Relaxed crystal structures

TaIr (I41/amd), relaxed in r2SCAN:
{"group": "I4_1/amd", "origin": 1, "cell": {"a": 3.897, "c": 8.385}, "sites": [["Ta", "4a", 0, 0, 0], ["Ir", "4b", 0, 0, 0.5]]}
